Relaxed structures from a DFT study of O at the Σ7 (321)[-111] symmetric tilt grain boundary in bcc Mo

They can include metastable forms and reference structures, such as a clean host or a free molecule. Learned potentials proposed many of the starting structures, and made any amorphous part.

A periodic cell (Mo150O), relaxed in r2SCAN with the first 20 atoms held:
151
Lattice="7.2764 6.8065 0 -6.3669 6.8065 0 0 0 25.7458" pbc="T T T"
Mo -0.894 1.156 0.536
Mo -4.533 7.961 0.536
Mo -1.804 7.962 0.536
Mo 0.925 7.962 0.536
Mo 3.654 7.962 0.536
Mo -1.869 3.673 0.943
Mo 0.859 3.672 0.943
Mo 3.588 3.673 0.943
Mo -0.05 10.479 0.943
Mo 2.678 10.479 0.943
Mo 0.036 1.312 23.963
Mo -3.602 8.119 23.963
Mo -0.873 8.119 23.963
Mo 1.855 8.119 23.963
Mo 4.584 8.119 23.963
Mo -2.767 5.698 24.999
Mo -0.039 5.698 24.999
Mo 2.69 5.698 24.999
Mo 5.419 5.698 24.999
Mo 1.78 12.504 24.999
Mo -5.465 5.999 2.039
Mo -2.736 6 2.038
Mo -0.006 5.999 2.038
Mo 2.723 5.999 2.038
Mo 5.451 5.998 2.037
Mo -0.01 1.687 2.89
Mo -3.647 8.494 2.89
Mo -0.917 8.495 2.89
Mo 1.81 8.495 2.893
Mo 4.538 8.494 2.892
Mo -3.638 4.074 3.628
Mo -0.907 4.073 3.628
Mo 1.823 4.073 3.628
Mo -1.815 10.881 3.63
Mo 0.912 10.881 3.63
Mo -4.562 6.51 4.53
Mo -1.833 6.51 4.527
Mo 0.897 6.51 4.526
Mo 3.626 6.508 4.528
Mo 6.353 6.509 4.531
Mo -1.832 2.144 5.362
Mo 0.901 2.144 5.358
Mo -2.735 8.951 5.359
Mo -0.01 8.952 5.364
Mo 2.718 8.951 5.363
Mo -2.726 4.564 6.18
Mo 0.005 4.563 6.175
Mo 2.734 4.565 6.178
Mo -0.906 11.371 6.183
Mo 1.82 11.369 6.184
Mo 0.001 0.202 7.04
Mo -3.638 7.006 7.037
Mo -0.906 7.008 7.034
Mo 1.821 7.011 7.038
Mo 4.548 7.006 7.04
Mo -0.899 2.626 7.888
Mo 1.833 2.624 7.884
Mo -1.814 9.433 7.903
Mo 0.911 9.435 7.908
Mo 3.639 9.434 7.906
Mo -4.537 5.043 8.687
Mo -1.809 5.042 8.676
Mo 0.926 5.046 8.672
Mo 3.653 5.04 8.691
Mo 0.012 11.848 8.692
Mo -2.709 7.502 9.542
Mo -5.44 7.495 9.561
Mo 0.008 7.502 9.559
Mo 2.74 7.496 9.557
Mo 5.482 7.507 9.56
Mo -2.741 3.08 10.44
Mo 0.066 3.091 10.406
Mo 2.762 3.085 10.498
Mo -0.89 9.886 10.514
Mo 1.842 9.879 10.503
Mo -3.651 5.475 11.096
Mo -0.923 5.528 11.071
Mo 1.804 5.51 11.074
Mo 4.533 5.495 11.095
Mo 0.892 12.275 11.092
Mo -0.858 1.118 12.122
Mo -4.439 7.893 12.087
Mo -1.769 7.939 12.122
Mo 0.965 7.93 12.114
Mo 3.701 7.94 12.123
O -0.461 3.137 12.436
Mo -2.768 5.69 13.428
Mo -0.011 5.737 13.429
Mo 2.702 5.672 13.412
Mo 5.419 5.676 13.427
Mo 1.773 12.497 13.423
Mo -2.712 9.95 13.823
Mo 0.012 9.963 13.829
Mo 2.725 9.968 13.832
Mo 0.971 3.123 13.908
Mo -1.898 3.198 13.923
Mo -4.566 7.635 14.926
Mo -1.837 7.63 14.933
Mo 0.885 7.625 14.914
Mo 3.604 7.623 14.932
Mo 6.325 7.624 14.946
Mo -3.658 5.134 15.791
Mo -0.92 5.13 15.789
Mo 1.814 5.114 15.777
Mo 4.534 5.122 15.785
Mo 0.9 11.937 15.78
Mo -0.026 2.738 16.533
Mo 2.722 2.735 16.545
Mo -0.927 9.548 16.52
Mo 4.508 9.55 16.536
Mo 1.796 9.552 16.53
Mo -5.461 7.112 17.426
Mo -2.73 7.106 17.426
Mo 0.002 7.106 17.422
Mo 2.724 7.109 17.422
Mo 5.452 7.105 17.426
Mo -1.821 4.666 18.262
Mo 0.911 4.664 18.259
Mo 3.639 4.665 18.261
Mo -0.002 11.472 18.259
Mo 2.723 11.471 18.262
Mo -0.918 2.246 19.078
Mo 1.814 2.244 19.081
Mo -1.821 9.05 19.078
Mo 3.631 9.049 19.077
Mo 0.901 9.05 19.075
Mo -3.638 6.608 19.934
Mo -0.909 6.606 19.933
Mo 1.818 6.607 19.933
Mo 4.547 6.607 19.932
Mo 0.908 13.414 19.933
Mo -2.727 4.178 20.801
Mo 0.003 4.178 20.802
Mo 2.733 4.178 20.8
Mo -0.906 10.984 20.801
Mo 1.821 10.984 20.801
Mo 0.907 1.768 21.58
Mo -2.731 8.573 21.579
Mo -0.001 8.575 21.58
Mo 2.726 8.574 21.578
Mo 5.455 8.574 21.579
Mo -4.554 6.103 22.442
Mo -1.824 6.103 22.443
Mo 0.904 6.103 22.442
Mo 3.632 6.102 22.442
Mo 6.361 6.102 22.442
Mo -0.92 3.726 23.412
Mo 1.809 3.725 23.413
Mo -1.83 10.533 23.412
Mo 0.898 10.532 23.411
Mo 3.627 10.533 23.412

A periodic cell (Mo150O), relaxed in r2SCAN with the first 20 atoms held:
151
Lattice="7.2764 6.8065 0 -6.3669 6.8065 0 0 0 25.7458" pbc="T T T"
Mo -0.894 1.156 0.536
Mo -4.533 7.961 0.536
Mo -1.804 7.962 0.536
Mo 0.925 7.962 0.536
Mo 3.654 7.962 0.536
Mo -1.869 3.673 0.943
Mo 0.859 3.672 0.943
Mo 3.588 3.673 0.943
Mo -0.05 10.479 0.943
Mo 2.678 10.479 0.943
Mo 0.036 1.312 23.963
Mo -3.602 8.119 23.963
Mo -0.873 8.119 23.963
Mo 1.855 8.119 23.963
Mo 4.584 8.119 23.963
Mo -2.767 5.698 24.999
Mo -0.039 5.698 24.999
Mo 2.69 5.698 24.999
Mo 5.419 5.698 24.999
Mo 1.78 12.504 24.999
Mo -5.471 5.999 2.039
Mo -2.742 5.998 2.039
Mo -0.014 5.998 2.039
Mo 2.714 5.998 2.038
Mo 5.443 5.999 2.04
Mo -0.017 1.686 2.893
Mo -3.656 8.493 2.894
Mo -0.928 8.492 2.893
Mo 1.802 8.492 2.892
Mo 4.531 8.493 2.892
Mo -3.645 4.072 3.629
Mo -0.916 4.072 3.63
Mo 1.811 4.072 3.63
Mo -1.829 10.879 3.628
Mo 0.901 10.878 3.63
Mo -4.575 6.507 4.53
Mo -1.845 6.506 4.53
Mo 0.882 6.506 4.531
Mo 3.611 6.506 4.532
Mo 6.34 6.506 4.529
Mo -1.84 2.141 5.364
Mo 0.884 2.142 5.366
Mo -2.755 8.948 5.365
Mo -0.025 8.947 5.363
Mo 2.706 8.947 5.361
Mo -2.741 4.559 6.179
Mo -0.013 4.559 6.182
Mo 2.713 4.559 6.184
Mo -0.925 11.365 6.183
Mo 1.807 11.364 6.179
Mo -0.018 0.195 7.041
Mo -3.656 7.003 7.039
Mo -0.93 7.001 7.04
Mo 1.803 7.001 7.039
Mo 4.53 7.002 7.038
Mo -0.927 2.622 7.909
Mo 1.798 2.622 7.914
Mo -1.84 9.427 7.904
Mo 0.898 9.421 7.889
Mo 3.629 9.424 7.894
Mo -4.56 5.035 8.683
Mo -1.825 5.031 8.685
Mo 0.9 5.032 8.691
Mo 3.626 5.034 8.69
Mo -0.014 11.839 8.673
Mo -5.478 7.498 9.557
Mo -2.748 7.494 9.558
Mo 0.002 7.502 9.55
Mo 2.731 7.492 9.553
Mo 5.455 7.499 9.559
Mo 1.858 9.883 10.439
Mo -2.719 3.078 10.514
Mo -0.002 3.076 10.532
Mo 2.723 3.073 10.516
Mo -0.942 9.867 10.454
Mo -3.66 5.533 11.055
Mo -0.949 5.493 11.084
Mo 1.783 5.489 11.092
Mo 4.515 5.467 11.097
Mo 0.853 12.293 11.072
Mo -0.884 1.106 12.124
Mo -4.531 7.907 12.132
Mo -1.779 7.939 12.115
Mo 0.923 7.871 12.097
Mo 3.669 7.913 12.11
O 1.426 10.575 12.456
Mo -2.754 5.678 13.397
Mo -0.022 5.662 13.408
Mo 2.696 5.679 13.419
Mo 5.385 5.723 13.435
Mo 1.765 12.476 13.421
Mo 0.942 3.15 13.825
Mo -1.792 3.15 13.82
Mo -2.692 9.96 13.818
Mo 2.832 9.948 13.892
Mo -0.031 9.972 13.888
Mo -4.54 7.645 14.926
Mo -1.817 7.624 14.921
Mo 0.906 7.641 14.914
Mo 3.652 7.627 14.944
Mo 6.376 7.632 14.932
Mo -3.636 5.13 15.765
Mo -0.906 5.131 15.773
Mo 1.824 5.129 15.775
Mo 4.545 5.128 15.793
Mo 0.911 11.952 15.804
Mo -0.003 2.748 16.519
Mo 2.725 2.74 16.521
Mo -0.924 9.549 16.53
Mo 4.556 9.548 16.538
Mo 1.814 9.553 16.523
Mo -5.439 7.113 17.422
Mo -2.71 7.11 17.421
Mo 0.017 7.113 17.413
Mo 2.741 7.114 17.422
Mo 5.473 7.114 17.429
Mo -1.804 4.672 18.254
Mo 0.923 4.668 18.252
Mo 3.649 4.671 18.261
Mo 0.015 11.476 18.265
Mo 2.746 11.475 18.257
Mo -0.901 2.249 19.077
Mo 1.826 2.25 19.073
Mo -1.813 9.052 19.071
Mo 0.915 9.056 19.073
Mo 3.645 9.057 19.076
Mo -3.628 6.61 19.93
Mo -0.898 6.61 19.928
Mo 1.827 6.612 19.93
Mo 4.556 6.611 19.932
Mo 0.921 13.418 19.932
Mo -2.716 4.18 20.799
Mo 0.012 4.181 20.798
Mo 2.74 4.18 20.799
Mo -0.898 10.987 20.8
Mo 1.832 10.986 20.801
Mo 0.914 1.77 21.579
Mo -2.723 8.575 21.578
Mo 0.004 8.576 21.577
Mo 2.732 8.576 21.578
Mo 5.461 8.577 21.578
Mo -4.548 6.105 22.441
Mo -1.82 6.104 22.441
Mo 0.909 6.104 22.44
Mo 3.637 6.105 22.441
Mo 6.366 6.105 22.44
Mo -0.918 3.727 23.41
Mo 1.811 3.727 23.41
Mo -1.827 10.534 23.411
Mo 0.903 10.534 23.41
Mo 3.632 10.533 23.413

A periodic cell (Mo150O), relaxed in r2SCAN with the first 20 atoms held:
151
Lattice="7.2764 6.8065 0 -6.3669 6.8065 0 0 0 25.7458" pbc="T T T"
Mo -0.894 1.156 0.536
Mo -4.533 7.961 0.536
Mo -1.804 7.962 0.536
Mo 0.925 7.962 0.536
Mo 3.654 7.962 0.536
Mo -1.869 3.673 0.943
Mo 0.859 3.672 0.943
Mo 3.588 3.673 0.943
Mo -0.05 10.479 0.943
Mo 2.678 10.479 0.943
Mo 0.036 1.312 23.963
Mo -3.602 8.119 23.963
Mo -0.873 8.119 23.963
Mo 1.855 8.119 23.963
Mo 4.584 8.119 23.963
Mo -2.767 5.698 24.999
Mo -0.039 5.698 24.999
Mo 2.69 5.698 24.999
Mo 5.419 5.698 24.999
Mo 1.78 12.504 24.999
Mo -5.476 5.996 2.035
Mo -2.748 5.997 2.037
Mo -0.019 5.996 2.036
Mo 2.708 5.997 2.037
Mo 5.437 5.998 2.038
Mo -0.024 1.684 2.892
Mo -3.665 8.49 2.892
Mo -0.935 8.489 2.889
Mo 1.795 8.489 2.889
Mo 4.524 8.49 2.89
Mo -3.654 4.069 3.626
Mo -0.926 4.069 3.627
Mo 1.803 4.07 3.627
Mo -1.837 10.875 3.625
Mo 0.893 10.875 3.625
Mo -4.585 6.501 4.526
Mo -1.856 6.501 4.525
Mo 0.871 6.502 4.527
Mo 3.6 6.504 4.526
Mo 6.329 6.503 4.525
Mo -1.855 2.137 5.359
Mo 0.871 2.137 5.362
Mo -2.768 8.941 5.36
Mo -0.037 8.941 5.354
Mo 2.694 8.941 5.356
Mo -2.755 4.552 6.175
Mo -0.029 4.553 6.182
Mo 2.697 4.556 6.178
Mo -0.939 11.363 6.171
Mo 1.79 11.36 6.17
Mo -0.034 0.194 7.032
Mo -3.677 6.995 7.028
Mo -0.946 6.992 7.031
Mo 1.786 6.995 7.034
Mo 4.515 6.996 7.035
Mo -0.944 2.615 7.905
Mo 1.782 2.619 7.903
Mo -1.858 9.425 7.876
Mo 0.876 9.418 7.876
Mo 3.608 9.417 7.89
Mo -4.574 5.027 8.67
Mo -1.85 5.024 8.686
Mo 0.883 5.029 8.69
Mo 3.61 5.03 8.684
Mo -0.029 11.836 8.671
Mo -2.766 7.488 9.544
Mo -0.025 7.48 9.533
Mo -5.493 7.481 9.551
Mo 2.7 7.488 9.553
Mo 5.429 7.49 9.552
Mo -0.914 9.897 10.404
Mo 1.843 9.879 10.434
Mo -2.74 3.067 10.509
Mo -0.021 3.071 10.511
Mo 2.682 3.083 10.475
Mo -3.724 5.443 11.073
Mo -0.962 5.474 11.089
Mo 1.766 5.5 11.096
Mo 4.502 5.497 11.085
Mo 0.851 12.281 11.08
Mo -1.947 7.789 12.02
Mo -0.902 1.118 12.106
Mo -4.559 7.912 12.114
Mo 3.628 7.924 12.118
Mo 0.894 7.994 12.115
O -0.806 9.413 12.409
Mo -2.776 5.647 13.411
Mo -0.033 5.714 13.415
Mo 2.701 5.707 13.418
Mo 5.443 5.744 13.443
Mo 1.792 12.497 13.41
Mo -1.773 3.153 13.804
Mo 0.966 3.176 13.804
Mo -2.693 9.969 13.841
Mo 2.758 9.972 13.826
Mo 0.092 10.026 14.123
Mo -4.531 7.636 14.917
Mo -1.819 7.615 14.94
Mo 3.653 7.651 14.936
Mo 6.391 7.652 14.921
Mo 0.933 7.632 14.958
Mo -3.619 5.136 15.786
Mo -0.89 5.137 15.772
Mo 1.839 5.138 15.775
Mo 4.56 5.157 15.796
Mo 0.941 11.963 15.811
Mo 0.012 2.757 16.517
Mo 2.738 2.755 16.495
Mo -0.892 9.562 16.545
Mo 4.561 9.561 16.525
Mo 1.863 9.555 16.585
Mo -5.425 7.132 17.422
Mo -2.699 7.123 17.418
Mo 0.029 7.117 17.432
Mo 2.758 7.12 17.434
Mo 5.486 7.127 17.427
Mo -1.79 4.675 18.258
Mo 0.936 4.672 18.254
Mo 3.662 4.673 18.262
Mo 0.027 11.489 18.27
Mo 2.763 11.489 18.268
Mo -0.893 2.257 19.075
Mo 1.835 2.252 19.073
Mo -1.809 9.062 19.079
Mo 0.926 9.062 19.088
Mo 3.664 9.06 19.091
Mo -3.618 6.617 19.936
Mo -0.891 6.614 19.933
Mo 1.839 6.615 19.936
Mo 4.567 6.616 19.937
Mo 0.929 13.425 19.937
Mo -2.707 4.185 20.803
Mo 0.021 4.184 20.8
Mo 2.746 4.186 20.802
Mo -0.892 10.991 20.807
Mo 1.839 10.991 20.805
Mo 0.919 1.775 21.578
Mo -2.719 8.58 21.578
Mo 0.009 8.58 21.584
Mo 2.739 8.579 21.583
Mo 5.469 8.581 21.583
Mo -4.543 6.108 22.442
Mo -1.813 6.107 22.442
Mo 0.913 6.106 22.443
Mo 3.642 6.106 22.444
Mo 6.372 6.108 22.443
Mo -0.914 3.728 23.413
Mo 1.813 3.728 23.413
Mo -1.823 10.534 23.413
Mo 0.906 10.535 23.415
Mo 3.633 10.536 23.414

A periodic cell (Mo150O), relaxed in r2SCAN with the first 20 atoms held:
151
Lattice="7.2764 6.8065 0 -6.3669 6.8065 0 0 0 25.7458" pbc="T T T"
Mo -0.894 1.156 0.536
Mo -4.533 7.961 0.536
Mo -1.804 7.962 0.536
Mo 0.925 7.962 0.536
Mo 3.654 7.962 0.536
Mo -1.869 3.673 0.943
Mo 0.859 3.672 0.943
Mo 3.588 3.673 0.943
Mo -0.05 10.479 0.943
Mo 2.678 10.479 0.943
Mo 0.036 1.312 23.963
Mo -3.602 8.119 23.963
Mo -0.873 8.119 23.963
Mo 1.855 8.119 23.963
Mo 4.584 8.119 23.963
Mo -2.767 5.698 24.999
Mo -0.039 5.698 24.999
Mo 2.69 5.698 24.999
Mo 5.419 5.698 24.999
Mo 1.78 12.504 24.999
Mo -5.465 5.999 2.037
Mo -2.737 5.999 2.039
Mo -0.008 6 2.038
Mo 2.722 5.999 2.038
Mo 5.451 5.999 2.038
Mo -0.01 1.688 2.892
Mo -3.649 8.494 2.89
Mo -0.919 8.494 2.89
Mo 1.811 8.495 2.89
Mo 4.538 8.495 2.893
Mo -3.637 4.075 3.63
Mo -0.91 4.075 3.628
Mo 1.82 4.074 3.628
Mo -1.816 10.88 3.628
Mo 0.913 10.881 3.63
Mo -4.562 6.509 4.531
Mo -1.834 6.51 4.53
Mo 0.895 6.511 4.527
Mo 3.625 6.51 4.527
Mo 6.354 6.509 4.529
Mo -1.831 2.145 5.363
Mo 0.896 2.144 5.362
Mo -2.738 8.951 5.358
Mo -0.007 8.952 5.359
Mo 2.718 8.953 5.364
Mo -2.728 4.563 6.184
Mo 0.002 4.565 6.18
Mo 2.733 4.564 6.175
Mo -0.905 11.372 6.178
Mo 1.821 11.372 6.183
Mo -0.001 0.2 7.04
Mo -3.639 7.009 7.04
Mo -0.91 7.007 7.037
Mo 1.822 7.009 7.034
Mo 4.549 7.012 7.038
Mo -0.91 2.629 7.906
Mo 1.828 2.626 7.888
Mo -1.807 9.431 7.884
Mo 0.914 9.434 7.903
Mo 3.638 9.435 7.908
Mo -4.536 5.043 8.692
Mo -1.809 5.043 8.687
Mo 0.919 5.043 8.677
Mo 3.653 5.046 8.672
Mo 0.014 11.847 8.691
Mo 0.018 7.503 9.542
Mo -5.434 7.508 9.56
Mo -2.712 7.496 9.561
Mo 2.736 7.502 9.56
Mo 5.467 7.497 9.558
Mo -0.014 3.081 10.44
Mo 2.793 3.092 10.407
Mo -2.707 3.073 10.503
Mo -0.877 9.892 10.498
Mo 1.837 9.887 10.514
Mo -3.657 5.47 11.092
Mo -0.924 5.476 11.095
Mo 1.805 5.529 11.071
Mo 4.531 5.51 11.074
Mo 0.893 12.301 11.095
Mo -0.847 1.135 12.123
Mo -4.499 7.925 12.123
Mo -1.711 7.893 12.087
Mo 0.958 7.94 12.122
Mo 3.692 7.931 12.114
O 2.268 3.138 12.437
Mo -2.776 5.69 13.422
Mo -0.04 5.69 13.428
Mo 2.717 5.738 13.429
Mo 5.429 5.673 13.412
Mo 1.78 12.482 13.427
Mo -1.824 3.161 13.833
Mo 0.016 9.951 13.823
Mo 2.74 9.963 13.83
Mo 0.829 3.198 13.922
Mo -2.668 9.931 13.91
Mo -4.591 7.623 14.946
Mo -1.838 7.635 14.926
Mo 0.89 7.63 14.933
Mo 3.613 7.625 14.914
Mo 6.332 7.623 14.932
Mo -3.649 5.13 15.78
Mo -0.93 5.134 15.791
Mo 1.807 5.13 15.789
Mo 4.542 5.114 15.777
Mo 0.895 11.928 15.785
Mo -0.04 2.743 16.536
Mo 2.702 2.738 16.533
Mo -0.916 9.541 16.546
Mo 1.801 9.548 16.52
Mo 4.523 9.552 16.53
Mo -5.463 7.105 17.426
Mo -2.733 7.112 17.426
Mo -0.002 7.106 17.426
Mo 2.73 7.106 17.422
Mo 5.451 7.109 17.422
Mo -1.825 4.665 18.262
Mo 0.907 4.666 18.262
Mo 3.639 4.664 18.259
Mo 0 11.472 18.261
Mo 2.726 11.472 18.259
Mo -0.917 2.243 19.077
Mo 1.81 2.246 19.078
Mo 0.907 9.05 19.078
Mo -1.825 9.051 19.081
Mo 3.629 9.05 19.075
Mo -3.64 6.607 19.933
Mo -0.91 6.608 19.934
Mo 1.819 6.606 19.933
Mo 4.546 6.607 19.933
Mo 0.908 13.414 19.932
Mo -2.727 4.178 20.801
Mo 0.001 4.178 20.801
Mo 2.731 4.178 20.802
Mo -0.906 10.984 20.8
Mo 1.822 10.984 20.801
Mo 0.907 1.767 21.579
Mo -2.732 8.575 21.581
Mo -0.002 8.573 21.579
Mo 2.727 8.575 21.58
Mo 5.454 8.574 21.578
Mo -4.554 6.103 22.442
Mo -1.826 6.103 22.442
Mo 0.904 6.104 22.443
Mo 3.633 6.103 22.442
Mo 6.361 6.102 22.442
Mo -0.921 3.726 23.412
Mo 1.809 3.727 23.412
Mo -1.83 10.532 23.413
Mo 0.898 10.533 23.411
Mo 3.627 10.532 23.411

A periodic cell (Mo150O), relaxed in r2SCAN with the first 20 atoms held:
151
Lattice="7.2764 6.8065 0 -6.3669 6.8065 0 0 0 25.7458" pbc="T T T"
Mo -0.894 1.156 0.536
Mo -4.533 7.961 0.536
Mo -1.804 7.962 0.536
Mo 0.925 7.962 0.536
Mo 3.654 7.962 0.536
Mo -1.869 3.673 0.943
Mo 0.859 3.672 0.943
Mo 3.588 3.673 0.943
Mo -0.05 10.479 0.943
Mo 2.678 10.479 0.943
Mo 0.036 1.312 23.963
Mo -3.602 8.119 23.963
Mo -0.873 8.119 23.963
Mo 1.855 8.119 23.963
Mo 4.584 8.119 23.963
Mo -2.767 5.698 24.999
Mo -0.039 5.698 24.999
Mo 2.69 5.698 24.999
Mo 5.419 5.698 24.999
Mo 1.78 12.504 24.999
Mo -5.476 5.997 2.037
Mo -2.748 5.996 2.036
Mo -0.021 5.997 2.037
Mo 2.709 5.998 2.038
Mo 5.438 5.996 2.035
Mo -0.027 1.683 2.892
Mo -3.664 8.489 2.889
Mo -0.933 8.489 2.889
Mo 1.795 8.49 2.89
Mo 4.524 8.49 2.892
Mo -3.654 4.069 3.627
Mo -0.926 4.07 3.627
Mo 1.801 4.069 3.625
Mo -1.836 10.875 3.624
Mo 0.894 10.875 3.626
Mo -4.584 6.5 4.525
Mo -1.857 6.502 4.527
Mo 0.872 6.503 4.526
Mo 3.601 6.503 4.525
Mo 6.33 6.501 4.526
Mo -1.858 2.137 5.362
Mo 0.871 2.134 5.361
Mo -2.766 8.941 5.354
Mo -0.035 8.941 5.356
Mo 2.693 8.943 5.359
Mo -2.757 4.553 6.182
Mo -0.032 4.556 6.178
Mo 2.7 4.556 6.171
Mo -0.939 11.36 6.17
Mo 1.793 11.358 6.175
Mo -0.038 0.188 7.028
Mo -3.675 6.991 7.031
Mo -0.942 6.995 7.034
Mo 1.786 6.996 7.035
Mo 4.514 7 7.032
Mo -0.946 2.619 7.903
Mo 1.781 2.618 7.877
Mo -1.852 9.418 7.876
Mo 0.88 9.417 7.89
Mo 3.604 9.421 7.905
Mo -4.578 5.024 8.686
Mo -1.846 5.029 8.69
Mo 0.882 5.029 8.684
Mo 3.609 5.03 8.671
Mo -0.026 11.833 8.67
Mo -5.494 7.488 9.544
Mo -2.754 7.479 9.532
Mo -0.028 7.488 9.553
Mo 2.701 7.49 9.552
Mo 5.422 7.481 9.551
Mo 2.725 3.09 10.404
Mo -0.885 9.879 10.434
Mo -2.749 3.071 10.511
Mo -0.046 3.083 10.475
Mo 1.808 9.874 10.509
Mo -3.69 5.474 11.089
Mo -0.962 5.5 11.096
Mo 1.774 5.497 11.085
Mo 4.49 5.474 11.081
Mo 0.824 12.249 11.073
Mo -4.676 7.788 12.02
Mo -0.921 1.106 12.115
Mo 0.9 7.924 12.118
Mo 3.646 7.924 12.106
Mo -1.833 7.995 12.115
O -3.536 9.414 12.41
Mo -2.762 5.714 13.415
Mo -0.027 5.706 13.418
Mo 2.715 5.744 13.443
Mo 5.43 5.691 13.41
Mo 1.772 12.453 13.411
Mo -1.763 3.176 13.804
Mo 0.946 3.162 13.84
Mo 0.029 9.972 13.826
Mo 2.775 9.959 13.804
Mo -2.636 10.026 14.123
Mo -4.547 7.615 14.94
Mo 6.384 7.636 14.917
Mo 0.924 7.651 14.936
Mo 3.662 7.653 14.921
Mo -1.796 7.632 14.958
Mo -3.619 5.137 15.771
Mo -0.89 5.138 15.775
Mo 1.831 5.157 15.796
Mo 4.579 5.157 15.811
Mo 0.929 11.943 15.787
Mo 0.009 2.755 16.495
Mo 2.746 2.756 16.545
Mo 1.832 9.562 16.525
Mo 4.56 9.563 16.517
Mo -0.865 9.555 16.585
Mo -5.428 7.123 17.418
Mo -2.699 7.117 17.432
Mo 0.029 7.12 17.434
Mo 2.757 7.127 17.427
Mo 5.489 7.132 17.422
Mo -1.792 4.672 18.254
Mo 0.933 4.673 18.262
Mo 3.666 4.682 18.27
Mo 0.035 11.489 18.268
Mo 2.757 11.482 18.258
Mo -0.894 2.252 19.073
Mo 1.829 2.256 19.079
Mo -1.802 9.062 19.088
Mo 0.936 9.06 19.091
Mo 3.655 9.063 19.075
Mo -3.62 6.614 19.933
Mo -0.89 6.615 19.936
Mo 1.839 6.616 19.937
Mo 4.567 6.619 19.937
Mo 0.929 13.423 19.936
Mo -2.708 4.184 20.8
Mo 0.017 4.186 20.802
Mo 2.747 4.185 20.807
Mo -0.89 10.991 20.805
Mo 1.841 10.992 20.803
Mo 0.92 1.774 21.578
Mo -2.72 8.58 21.584
Mo 0.01 8.579 21.583
Mo 2.741 8.581 21.583
Mo 5.467 8.581 21.578
Mo -4.542 6.107 22.442
Mo -1.816 6.106 22.443
Mo 0.913 6.106 22.444
Mo 3.643 6.108 22.443
Mo 6.372 6.108 22.442
Mo -0.915 3.728 23.413
Mo 1.815 3.728 23.413
Mo -1.823 10.535 23.415
Mo 0.905 10.536 23.414
Mo 3.633 10.535 23.413
